Relaxed structures from a DFT study of interstitial H in amorphous InGaZnO4

They can include metastable forms and reference structures, such as a clean host or a free molecule. Learned potentials proposed many of the starting structures, and made any amorphous part.

A periodic cell (24 Ga, 24 In, 96 O and 24 Zn atoms), relaxed in r2SCAN:
168
Lattice="12.9318 0 0 0 12.9318 0 0 0 12.9318" pbc="T T T"
O 11.087 1.61 0.044
In 7.746 3.466 0.117
O 4.52 9.093 0.236
Zn 2.792 10.004 0.162
O 0.201 6.32 0.345
In 6.492 7.116 0.332
O 7.864 1.324 0.434
Zn 11.199 6.051 0.407
O 1.725 11.793 0.484
O 2.531 1.551 0.6
O 7.83 5.52 0.672
Ga 3.203 5.607 0.835
O 5.035 0.936 0.896
Ga 1.381 2.951 0.881
O 1.181 9.247 0.962
Ga 0.168 10.812 1.04
O 4.936 5.895 1.306
In 11.02 3.199 1.49
Ga 8.519 11.496 1.489
Ga 0.717 7.605 1.558
Zn 10.503 8.618 1.695
O 2.248 4.284 1.812
Zn 2.571 12.893 1.828
In 5.498 9.894 1.868
O 6.685 11.657 1.939
O 0.01 2.49 1.966
O 8.933 3.298 1.954
O 6.904 8.396 1.998
O 10.899 5.263 2.219
O 9.504 10.138 2.306
O 2.093 6.676 2.406
O 3.901 11.301 2.377
O 9.503 12.775 2.418
In 8.775 5.399 2.532
In 8.351 1.467 2.738
O 12.279 8.092 2.753
O 12.541 11.057 2.758
In 5.217 0.107 2.945
O 9.498 7.391 3.035
Zn 5.363 5.378 3.053
O 6.404 1.764 3.274
Ga 1.521 4.947 3.393
Zn 10.784 11.661 3.418
O 3.045 0.743 3.47
In 8.184 8.886 3.59
Ga 12.908 2.286 3.826
O 11.119 2.706 3.801
O 7.137 5.001 3.795
Zn 0.334 9.605 3.84
In 11.248 6.539 3.912
Ga 2.947 7.384 3.922
O 2.33 9.079 3.867
O 4.721 6.991 3.983
Ga 3.53 10.507 4.033
Zn 3.273 2.567 4.068
O 5.206 9.691 4.131
O 1.485 3.264 4.218
O 4.547 3.94 4.215
O 12.918 5.429 4.362
O 0.216 0.687 4.65
In 6.428 3.139 4.839
O 9.501 5.143 4.897
O 2.431 5.827 4.887
O 8.527 2.23 4.972
O 8.206 10.35 4.988
O 5.325 12.432 5.009
Ga 10.033 3.315 5.117
Ga 1.921 0.224 5.154
O 7.28 7.579 5.204
O 2.612 11.461 5.234
Ga 5.467 8.204 5.283
O 10.647 11.965 5.306
Ga 7.683 5.747 5.541
Zn 6.505 11.047 5.602
Zn 4.289 5.496 5.736
O 0.212 9.613 5.743
O 3.053 1.498 5.947
O 11.268 7.171 5.916
Ga 0.926 5.423 6.01
O 6.203 4.825 6.286
Zn 12.055 12.81 6.275
Ga 9.396 11.102 6.392
O 4.289 7.405 6.484
Zn 8.097 1.212 6.612
In 4.794 0.533 6.743
O 6.267 2.063 6.673
Ga 12.603 8.18 6.689
Zn 1.563 10.66 6.69
O 10.577 3.535 6.84
O 0.67 3.827 6.847
O 5.992 9.444 6.796
O 7.788 12.184 6.817
O 0.969 12.555 6.938
In 10.417 5.646 7.077
O 0.86 6.789 7.203
In 7.867 8.393 7.204
O 9.611 9.389 7.175
O 3.503 4.58 7.318
O 8.454 6.223 7.25
In 2.394 2.789 7.427
O 10.321 11.67 8.032
O 11.815 1.051 8.106
In 5.39 3.713 8.051
In 4.287 8.743 8.056
O 2.613 10.029 8.159
In 12.154 3.228 8.3
O 4.198 1.938 8.405
O 12.373 8.662 8.441
O 5.126 12.32 8.484
O 8.631 1.169 8.571
O 11.58 5.293 8.721
Zn 10.8 9.873 8.738
Zn 2.97 5.795 8.815
Ga 10.286 0.335 8.912
In 7.201 12.353 8.868
In 0.747 0.132 8.984
O 1.214 2.382 9.107
Zn 12.863 6.65 9.079
O 7.201 7.729 9.054
Zn 7.792 5.86 9.223
O 6.916 4.137 9.337
O 3.115 7.56 9.395
In 1.169 9.448 9.616
O 12.886 11.181 9.677
O 4.058 4.43 9.841
O 2.685 12.647 9.765
Ga 4.51 0.698 9.88
Zn 7.634 2.414 9.873
O 7.722 10.667 9.872
O 5.107 9.405 9.965
Zn 3.864 10.994 10.079
O 11.314 2.953 10.222
O 1.317 5.4 10.161
Ga 6.907 9.064 10.29
O 6.473 0.871 10.38
O 9.296 5.844 10.492
O 10.201 9.328 10.555
In 2.236 3.492 10.66
O 10.189 12.751 10.728
O 0.206 7.878 10.815
Ga 10.126 4.251 10.931
O 2.605 9.809 11.143
Zn 9.206 10.888 11.14
O 0.264 0.603 11.163
O 3.59 1.843 11.158
Zn 11.978 11.95 11.235
O 8.808 2.943 11.313
In 3.977 8.058 11.28
Ga 4.981 4.738 11.397
Zn 9.282 7.609 11.359
O 5.456 6.489 11.503
O 4.564 12.275 11.491
Ga 12.219 2.154 11.637
Ga 1.086 6.485 11.658
Zn 11.736 8.93 11.724
In 2.327 0.15 11.805
O 7.556 8.394 11.878
O 0.709 3.255 12.134
Zn 9.432 0.998 12.195
O 5.837 3.334 12.256
O 3.443 4.139 12.492
O 2.687 6.847 12.479
In 6.391 12.914 12.48
O 10.859 4.369 12.599
O 8.254 11.699 12.61
O 11.861 10.669 12.656
Ga 4.281 2.34 12.868
O 10.583 7.805 12.905

A periodic cell (24 Ga, 1 H, 24 In, 96 O and 24 Zn atoms, charge +1), relaxed in r2SCAN:
169
Lattice="12.9318 0 0 0 12.9318 0 0 0 12.9318" pbc="T T T"
O 10.549 7.836 0.013
O 11.111 1.629 0.116
In 7.777 3.536 0.147
Zn 2.725 9.767 0.249
O 0.153 6.248 0.324
O 4.456 8.714 0.257
Zn 11.133 6.066 0.4
O 7.933 1.417 0.472
In 6.366 7.209 0.501
O 1.747 11.687 0.47
O 2.43 1.453 0.614
O 7.761 5.611 0.705
Ga 3.227 5.457 0.8
O 5.013 0.97 0.861
Ga 1.464 3.005 0.853
O 1.063 9.153 0.94
Ga 0.147 10.786 1.022
In 5.595 10.256 1.142
O 4.927 5.846 1.297
In 11.025 3.261 1.531
Ga 0.617 7.52 1.571
Ga 8.659 11.568 1.581
Zn 10.453 8.628 1.752
Zn 2.645 12.798 1.793
O 6.804 8.716 1.925
O 6.823 11.85 1.899
O 0.054 2.703 1.996
O 8.933 3.366 1.992
O 2.37 4.207 1.968
O 10.857 5.336 2.235
O 4.035 11.293 2.301
O 2.02 6.627 2.385
O 9.551 10.184 2.4
In 8.741 5.461 2.545
O 9.621 12.874 2.483
O 12.566 11.059 2.745
In 8.393 1.517 2.793
O 12.226 8.081 2.774
In 5.266 0.16 2.931
Zn 5.322 5.383 3.078
O 9.39 7.451 3.082
O 6.422 1.854 3.226
O 3.084 0.78 3.399
Ga 1.482 4.947 3.431
Zn 10.851 11.675 3.485
In 8.043 8.983 3.58
O 2.362 9.095 3.733
Ga 12.913 2.329 3.831
O 11.113 2.722 3.825
O 7.117 5.055 3.821
Ga 2.925 7.388 3.836
Zn 0.372 9.599 3.799
In 11.188 6.584 3.95
Ga 3.625 10.464 3.938
Zn 3.253 2.626 3.965
O 4.693 7 4.023
O 1.472 3.289 4.343
O 4.537 3.971 4.253
O 12.855 5.423 4.379
O 5.24 9.75 4.395
O 0.243 0.698 4.606
In 6.433 3.179 4.829
O 9.485 5.18 4.949
O 2.373 5.895 4.899
Ga 1.984 0.242 5.011
O 8.52 2.258 4.997
O 8.193 10.411 4.998
O 5.4 12.522 4.966
Ga 10.028 3.343 5.139
O 2.598 11.457 5.066
O 7.251 7.619 5.265
Ga 5.429 8.202 5.369
O 10.679 11.957 5.369
Ga 7.662 5.795 5.556
Zn 6.449 11.022 5.606
Zn 4.231 5.545 5.731
O 0.229 9.589 5.695
O 3.063 1.509 5.884
Ga 0.87 5.455 6.017
O 11.279 7.189 5.956
Zn 12.113 12.844 6.239
O 6.199 4.853 6.311
Ga 9.37 11.099 6.402
Zn 8.078 1.219 6.621
O 4.354 7.37 6.61
Zn 1.586 10.689 6.571
In 4.807 0.582 6.663
O 6.27 2.129 6.691
Ga 12.623 8.213 6.713
O 7.78 12.214 6.818
O 10.532 3.547 6.876
O 0.598 3.879 6.911
O 1.027 12.586 6.929
O 6.008 9.484 6.974
In 10.414 5.666 7.081
O 9.544 9.367 7.189
In 2.314 2.784 7.325
O 3.433 4.58 7.282
O 8.43 6.222 7.307
O 0.835 6.786 7.259
In 7.797 8.386 7.308
In 5.325 3.731 7.943
O 2.511 9.956 8.043
O 11.784 1.04 8.089
In 4.252 8.833 8.091
O 10.231 11.632 8.102
O 4.126 1.978 8.346
In 12.104 3.228 8.327
O 5.148 12.418 8.401
O 12.346 8.697 8.459
O 8.564 1.164 8.633
Zn 2.839 5.803 8.744
Zn 10.707 9.803 8.734
O 11.489 5.299 8.787
In 7.179 12.316 8.848
In 0.739 0.139 8.945
Ga 10.258 0.33 8.916
O 1.256 2.289 9.083
Zn 12.778 6.669 9.099
Zn 7.892 5.835 9.19
O 7.169 7.693 9.213
O 3.075 7.551 9.374
O 6.699 4.192 9.496
In 1.219 9.434 9.601
Ga 4.451 0.747 9.738
O 0.106 11.222 9.704
O 3.984 4.43 9.828
Zn 7.583 2.303 9.971
O 5.082 9.358 10.043
O 7.729 10.705 9.952
O 1.26 5.342 10.115
O 3.001 12.433 10.119
O 11.26 2.95 10.232
Ga 6.888 9.14 10.367
O 6.32 0.789 10.462
O 9.258 5.889 10.542
O 10.171 9.294 10.578
In 2.243 3.476 10.668
H 6.234 6.775 10.721
O 10.24 12.762 10.724
O 0.213 7.85 10.814
Zn 4.108 10.93 10.763
Ga 10.1 4.284 10.918
Ga 5.418 4.523 10.923
O 0.186 0.631 11.103
O 3.608 1.757 11.156
O 2.596 9.705 11.231
Zn 9.282 10.913 11.151
Zn 11.984 11.906 11.184
O 8.7 3.09 11.265
O 5.592 6.38 11.348
In 3.88 7.944 11.252
Zn 9.209 7.638 11.446
Ga 1.037 6.399 11.639
Ga 12.158 2.185 11.658
Zn 11.734 8.894 11.728
In 2.099 0.229 11.862
O 7.443 8.378 11.952
O 0.681 3.228 12.119
O 5.838 3.361 12.253
O 5.315 11.349 12.257
Zn 9.538 0.767 12.411
O 2.692 6.638 12.403
In 6.54 0.052 12.6
O 3.245 3.916 12.603
O 10.789 4.373 12.611
O 11.856 10.661 12.621
O 8.573 11.837 12.689
Ga 4.274 2.347 12.839

A periodic cell (24 Ga, 1 H, 24 In, 96 O and 24 Zn atoms, charge +1), relaxed in HSE06:
169
Lattice="12.9318 0 0 0 12.9318 0 0 0 12.9318" pbc="T T T"
O 10.545 7.832 0.007
O 11.098 1.649 0.097
In 7.757 3.523 0.16
O 4.472 8.714 0.245
Zn 2.727 9.751 0.232
O 0.157 6.303 0.306
Zn 11.155 6.069 0.415
O 7.911 1.412 0.482
In 6.364 7.202 0.508
O 1.764 11.702 0.452
O 2.422 1.465 0.588
O 7.737 5.589 0.725
Ga 3.237 5.446 0.774
O 4.987 0.956 0.865
Ga 1.443 2.999 0.854
O 1.089 9.175 0.988
Ga 0.175 10.805 1.023
In 5.594 10.243 1.169
O 4.916 5.859 1.305
In 11.016 3.261 1.527
Ga 0.621 7.539 1.58
Ga 8.644 11.571 1.589
Zn 10.444 8.625 1.748
Zn 2.716 12.818 1.752
O 2.313 4.247 1.926
O 6.8 8.706 1.931
O 6.816 11.839 1.919
O 0.03 2.671 1.978
O 8.932 3.358 1.986
O 10.848 5.333 2.243
O 4.048 11.288 2.323
O 1.992 6.646 2.426
O 9.532 10.181 2.392
In 8.741 5.455 2.543
O 9.602 12.88 2.482
O 12.562 11.066 2.734
In 8.396 1.524 2.798
O 12.213 8.082 2.768
In 5.283 0.145 2.953
Zn 5.321 5.393 3.085
O 9.382 7.443 3.079
O 6.435 1.83 3.243
O 3.105 0.785 3.394
Ga 1.471 4.967 3.426
Zn 10.841 11.672 3.465
In 8.046 8.972 3.578
Ga 12.905 2.321 3.813
O 11.112 2.725 3.823
O 7.122 5.049 3.815
O 2.363 9.096 3.771
Zn 0.37 9.609 3.798
In 11.187 6.59 3.942
Ga 2.914 7.389 3.863
Zn 3.244 2.631 3.986
O 4.679 6.997 4.037
Ga 3.619 10.466 3.957
O 4.547 3.963 4.244
O 1.458 3.294 4.301
O 12.849 5.435 4.386
O 5.225 9.744 4.413
O 0.257 0.701 4.595
In 6.436 3.182 4.817
O 9.481 5.182 4.938
O 2.37 5.881 4.908
Ga 1.996 0.251 4.978
O 8.523 2.264 4.997
O 8.184 10.388 4.995
O 5.398 12.517 4.98
Ga 10.027 3.352 5.132
O 2.601 11.473 5.081
O 7.245 7.61 5.264
Ga 5.427 8.196 5.375
O 10.663 11.947 5.352
Ga 7.665 5.79 5.55
Zn 6.445 11.005 5.612
Zn 4.232 5.542 5.737
O 0.218 9.609 5.693
O 3.045 1.507 5.896
O 11.263 7.214 5.936
Ga 0.865 5.454 6.018
Zn 12.113 12.812 6.204
O 6.215 4.835 6.304
Ga 9.366 11.091 6.395
Zn 8.058 1.207 6.612
O 4.358 7.367 6.613
Zn 1.583 10.701 6.584
In 4.797 0.587 6.657
O 6.258 2.125 6.664
Ga 12.611 8.23 6.701
O 7.79 12.201 6.823
O 10.548 3.577 6.855
O 0.624 3.88 6.92
O 0.988 12.582 6.949
O 6.005 9.462 6.983
In 10.417 5.688 7.056
O 0.817 6.805 7.228
O 9.516 9.373 7.199
In 2.327 2.781 7.348
O 3.463 4.556 7.288
O 8.437 6.218 7.294
In 7.79 8.374 7.297
In 5.341 3.71 7.928
O 2.505 9.916 8.038
O 11.744 1.081 8.106
In 4.25 8.816 8.096
O 10.259 11.635 8.082
O 4.139 1.971 8.344
In 12.091 3.265 8.316
O 12.355 8.729 8.446
O 5.162 12.437 8.38
O 8.541 1.142 8.641
O 11.516 5.332 8.73
Zn 10.693 9.794 8.73
Zn 2.884 5.773 8.77
In 7.168 12.304 8.842
In 0.648 0.186 8.927
Ga 10.237 0.319 8.912
O 1.257 2.291 9.084
Zn 12.807 6.69 9.076
Zn 7.897 5.828 9.179
O 7.201 7.694 9.203
O 3.142 7.517 9.377
O 6.689 4.176 9.486
In 1.217 9.477 9.605
Ga 4.458 0.741 9.742
O 0.142 11.265 9.729
O 3.98 4.4 9.835
Zn 7.574 2.286 9.992
O 5.096 9.341 10.041
O 7.712 10.708 9.956
O 1.276 5.353 10.126
O 11.271 3.001 10.233
O 3.083 12.407 10.183
Ga 6.897 9.126 10.359
O 6.309 0.77 10.479
O 9.267 5.874 10.53
O 10.164 9.304 10.581
In 2.237 3.48 10.679
O 10.237 12.755 10.719
H 6.255 6.754 10.763
O 0.228 7.875 10.793
Zn 4.149 10.901 10.81
Ga 5.415 4.503 10.918
Ga 10.08 4.278 10.951
O 0.184 0.659 11.102
O 3.59 1.768 11.142
Zn 9.264 10.924 11.148
In 3.899 7.934 11.249
O 2.609 9.676 11.221
Zn 11.988 11.927 11.198
O 8.684 3.089 11.286
O 5.595 6.352 11.356
Zn 9.212 7.631 11.438
Ga 1.05 6.432 11.627
Ga 12.154 2.211 11.652
Zn 11.727 8.898 11.727
In 2.091 0.234 11.839
O 7.433 8.34 11.939
O 0.681 3.241 12.12
O 5.838 3.344 12.249
O 5.357 11.323 12.298
Zn 9.531 0.757 12.429
O 2.697 6.648 12.406
In 6.528 0.048 12.62
O 3.267 3.917 12.592
O 10.79 4.379 12.627
O 11.895 10.662 12.619
O 8.572 11.846 12.702
Ga 4.264 2.333 12.824

A periodic cell (24 Ga, 1 H, 24 In, 96 O and 24 Zn atoms, charge +1), relaxed in r2SCAN:
169
Lattice="12.9318 0 0 0 12.9318 0 0 0 12.9318" pbc="T T T"
O 11.112 1.65 0.083
In 7.747 3.519 0.17
O 4.589 8.611 0.238
Zn 2.728 9.144 0.221
O 0.145 6.259 0.321
Zn 11.12 6.075 0.395
O 7.937 1.403 0.495
O 1.645 11.834 0.478
O 2.496 1.52 0.61
In 6.218 7.091 0.633
O 5.031 0.975 0.832
Ga 1.41 2.977 0.849
Ga 3.176 5.457 0.77
O 7.713 5.588 0.756
O 1.041 9.142 0.973
Ga 0.195 10.826 1.025
In 5.574 10.251 1.172
O 4.84 5.729 1.402
In 11.017 3.262 1.513
Ga 0.55 7.505 1.611
Ga 8.67 11.585 1.573
Zn 10.433 8.629 1.74
O 6.859 8.706 1.836
Zn 2.622 12.813 1.787
O 2.264 4.241 1.899
O 6.838 11.834 1.925
O 0.017 2.607 1.975
O 8.938 3.359 1.995
O 10.864 5.335 2.224
O 4.041 11.319 2.301
O 1.979 6.653 2.413
O 9.538 10.188 2.403
O 9.634 12.879 2.489
In 8.737 5.441 2.571
In 8.399 1.516 2.811
O 12.184 8.093 2.797
O 12.58 11.052 2.75
In 5.27 0.167 2.909
O 9.381 7.444 3.066
O 6.425 1.859 3.231
Zn 5.276 5.311 3.165
O 3.077 0.763 3.4
Ga 1.462 4.955 3.417
In 8.032 8.986 3.538
Zn 10.883 11.691 3.468
O 2.373 9.103 3.737
Ga 12.902 2.299 3.818
O 11.11 2.715 3.824
O 7.101 5.007 3.843
Zn 0.379 9.603 3.804
Ga 2.917 7.387 3.857
Ga 3.637 10.474 3.927
Zn 3.233 2.594 3.999
In 11.164 6.576 3.963
O 4.694 7.018 3.97
O 1.454 3.282 4.295
O 4.516 3.919 4.325
O 5.277 9.756 4.306
O 12.852 5.439 4.381
O 0.246 0.68 4.611
In 6.428 3.147 4.867
O 9.493 5.176 4.903
O 2.387 5.868 4.891
Ga 1.985 0.22 5.011
O 8.528 2.261 5.008
O 5.432 12.542 4.96
Ga 10.037 3.352 5.138
O 8.197 10.281 5.095
O 2.638 11.451 5.099
O 7.234 7.586 5.193
Ga 5.427 8.214 5.312
O 10.681 11.983 5.347
Ga 7.647 5.768 5.553
Zn 6.467 11.039 5.585
O 0.239 9.587 5.698
Zn 4.229 5.547 5.766
O 3.054 1.494 5.885
Ga 0.878 5.445 6.01
O 11.283 7.188 5.968
Zn 12.11 12.852 6.248
O 6.172 4.856 6.337
Ga 9.423 11.12 6.416
O 4.307 7.413 6.535
Zn 8.105 1.233 6.635
Zn 1.586 10.684 6.583
In 4.811 0.585 6.661
O 6.286 2.124 6.733
Ga 12.638 8.205 6.712
O 7.831 12.22 6.814
O 10.53 3.564 6.877
O 0.601 3.858 6.878
O 6.012 9.494 6.898
O 1.019 12.576 6.942
In 10.416 5.674 7.104
In 7.89 8.455 7.102
O 8.439 6.221 7.247
O 0.864 6.78 7.245
O 9.66 9.399 7.191
In 2.314 2.769 7.329
O 3.418 4.567 7.287
In 5.314 3.738 7.998
In 4.271 8.868 8.033
O 11.794 1.072 8.083
O 2.535 9.987 8.053
O 10.314 11.677 8.094
In 12.117 3.249 8.319
O 4.117 1.966 8.353
O 5.166 12.419 8.385
O 12.414 8.705 8.463
O 8.576 1.194 8.649
Zn 2.843 5.807 8.712
Zn 10.809 9.852 8.731
O 11.544 5.32 8.773
In 7.191 12.374 8.839
In 0.711 0.147 8.947
Ga 10.271 0.368 8.924
O 7.297 7.804 9.005
O 1.256 2.31 9.089
Zn 7.81 5.91 9.147
Zn 12.821 6.693 9.097
O 3.127 7.551 9.311
O 6.721 4.228 9.511
In 1.291 9.438 9.632
Ga 4.453 0.723 9.744
O 0.146 11.215 9.749
O 4.035 4.479 9.82
O 7.788 10.777 9.946
Zn 7.544 2.353 9.987
O 5.132 9.373 9.981
O 1.302 5.387 10.14
Ga 6.948 9.194 10.134
O 11.243 2.96 10.21
O 3.067 12.382 10.192
O 6.32 0.793 10.461
O 9.254 5.875 10.461
O 10.234 9.333 10.565
In 2.279 3.504 10.654
O 10.271 12.785 10.726
O 0.23 7.883 10.828
Ga 10.068 4.273 10.912
Zn 4.125 10.867 10.877
Ga 5.444 4.645 10.979
O 0.195 0.658 11.077
O 3.599 1.774 11.134
In 4.086 7.802 11.128
Zn 9.341 10.957 11.141
Zn 12.02 11.933 11.224
O 8.706 3.054 11.301
Zn 9.415 7.628 11.279
O 2.691 9.565 11.261
H 7.031 7.369 11.384
O 5.654 6.399 11.503
Ga 12.16 2.208 11.629
Ga 1.058 6.445 11.654
O 7.491 8.198 11.69
Zn 11.793 8.945 11.759
In 2.108 0.262 11.865
O 0.689 3.238 12.1
O 5.854 3.342 12.212
O 5.407 11.291 12.271
Zn 9.526 0.814 12.383
O 3.291 3.984 12.535
O 2.687 6.782 12.465
In 6.554 0.045 12.595
O 10.778 4.392 12.592
O 11.861 10.684 12.654
O 8.591 11.84 12.682
Ga 4.28 2.371 12.817
O 10.566 7.855 12.919

A periodic cell (24 Ga, 1 H, 24 In, 96 O and 24 Zn atoms, charge +1), relaxed in HSE06:
169
Lattice="12.9318 0 0 0 12.9318 0 0 0 12.9318" pbc="T T T"
O 11.099 1.669 0.065
In 7.729 3.507 0.18
O 4.616 8.602 0.226
Zn 2.736 9.08 0.199
O 0.154 6.315 0.303
Zn 11.146 6.077 0.409
O 7.918 1.398 0.497
O 1.648 11.869 0.469
O 2.49 1.538 0.59
In 6.207 7.078 0.644
O 5.009 0.964 0.838
Ga 1.391 2.975 0.847
Ga 3.176 5.45 0.756
O 7.687 5.568 0.78
O 1.08 9.159 1.014
Ga 0.227 10.835 1.022
In 5.577 10.235 1.192
O 4.822 5.74 1.415
In 11.007 3.263 1.506
Ga 0.557 7.524 1.623
Ga 8.652 11.584 1.581
Zn 10.427 8.623 1.736
Zn 2.683 12.832 1.754
O 2.208 4.278 1.867
O 6.84 8.684 1.86
O 6.83 11.822 1.94
O 12.927 2.591 1.958
O 8.936 3.35 1.989
O 10.855 5.33 2.23
O 4.055 11.309 2.32
O 1.961 6.667 2.446
O 9.518 10.18 2.389
O 9.616 12.882 2.481
In 8.737 5.434 2.571
O 12.576 11.05 2.734
In 8.403 1.521 2.815
O 12.173 8.091 2.79
In 5.284 0.15 2.932
O 9.376 7.434 3.062
Zn 5.277 5.313 3.172
O 6.44 1.829 3.253
O 3.098 0.768 3.398
Ga 1.449 4.968 3.416
Zn 10.876 11.689 3.446
In 8.039 8.974 3.537
Ga 12.893 2.291 3.799
O 11.108 2.717 3.821
O 7.107 5 3.84
O 2.373 9.097 3.774
Zn 0.378 9.615 3.806
Ga 2.91 7.382 3.884
Ga 3.627 10.472 3.942
Zn 3.223 2.6 4.018
In 11.162 6.58 3.957
O 4.684 7.006 3.989
O 1.44 3.284 4.259
O 4.529 3.908 4.32
O 5.256 9.749 4.331
O 12.846 5.449 4.388
O 0.258 0.682 4.599
In 6.433 3.149 4.859
O 9.489 5.178 4.894
O 2.381 5.854 4.899
Ga 1.995 0.229 4.981
O 8.533 2.267 5.009
O 5.42 12.534 4.976
Ga 10.038 3.36 5.129
O 8.187 10.281 5.071
O 2.626 11.462 5.1
O 7.233 7.58 5.199
Ga 5.427 8.207 5.318
O 10.666 11.972 5.327
Ga 7.651 5.763 5.55
Zn 6.458 11.022 5.59
O 0.225 9.608 5.698
Zn 4.233 5.545 5.773
O 3.037 1.491 5.899
O 11.269 7.209 5.95
Ga 0.872 5.448 6.013
Zn 12.108 12.819 6.216
O 6.189 4.84 6.333
Ga 9.411 11.114 6.4
O 4.31 7.413 6.536
Zn 8.088 1.222 6.627
Zn 1.582 10.697 6.594
In 4.803 0.593 6.658
O 6.275 2.121 6.711
Ga 12.626 8.224 6.702
O 7.834 12.211 6.817
O 10.55 3.594 6.855
O 0.627 3.865 6.892
O 6.013 9.472 6.911
O 0.984 12.576 6.959
In 10.422 5.693 7.082
In 7.879 8.436 7.104
O 8.449 6.214 7.24
O 0.846 6.803 7.217
O 9.622 9.406 7.187
In 2.326 2.769 7.348
O 3.448 4.547 7.294
In 5.328 3.721 7.988
In 4.271 8.853 8.036
O 2.529 9.947 8.048
O 11.757 1.107 8.097
O 10.336 11.677 8.067
In 12.107 3.279 8.308
O 4.129 1.962 8.353
O 5.175 12.439 8.37
O 12.416 8.735 8.45
O 8.557 1.172 8.656
O 11.568 5.348 8.724
Zn 2.886 5.775 8.741
Zn 10.783 9.84 8.718
In 7.178 12.366 8.832
In 0.633 0.193 8.929
Ga 10.253 0.352 8.918
O 7.316 7.797 9.005
O 1.256 2.315 9.086
Zn 7.824 5.899 9.145
Zn 12.845 6.714 9.074
O 3.2 7.515 9.31
O 6.71 4.216 9.503
In 1.289 9.481 9.638
Ga 4.46 0.722 9.752
O 4.036 4.45 9.831
O 0.19 11.26 9.767
O 7.778 10.777 9.932
Zn 7.542 2.338 10.005
O 5.147 9.362 9.977
Ga 6.957 9.186 10.124
O 11.252 3.009 10.21
O 1.32 5.398 10.15
O 3.144 12.367 10.261
O 6.314 0.779 10.476
O 9.272 5.872 10.453
O 10.225 9.34 10.564
In 2.272 3.507 10.667
O 10.273 12.772 10.719
O 0.248 7.908 10.806
Ga 10.057 4.276 10.938
Zn 4.159 10.84 10.922
Ga 5.444 4.632 10.98
O 0.193 0.684 11.074
O 3.581 1.787 11.124
In 4.117 7.793 11.121
Zn 9.322 10.965 11.136
O 2.706 9.534 11.249
Zn 12.03 11.947 11.232
O 8.687 3.076 11.314
Zn 9.406 7.627 11.28
H 7.022 7.371 11.394
O 5.663 6.383 11.511
Ga 12.153 2.23 11.621
Ga 1.074 6.478 11.641
O 7.488 8.196 11.682
In 2.099 0.272 11.846
Zn 11.783 8.945 11.752
O 0.686 3.247 12.099
O 5.847 3.338 12.22
O 5.449 11.266 12.307
Zn 9.527 0.784 12.413
O 3.299 3.986 12.532
O 2.697 6.794 12.469
In 6.538 0.044 12.614
O 10.784 4.399 12.605
O 11.905 10.678 12.644
O 8.593 11.846 12.694
Ga 4.268 2.363 12.807
O 10.562 7.848 12.912
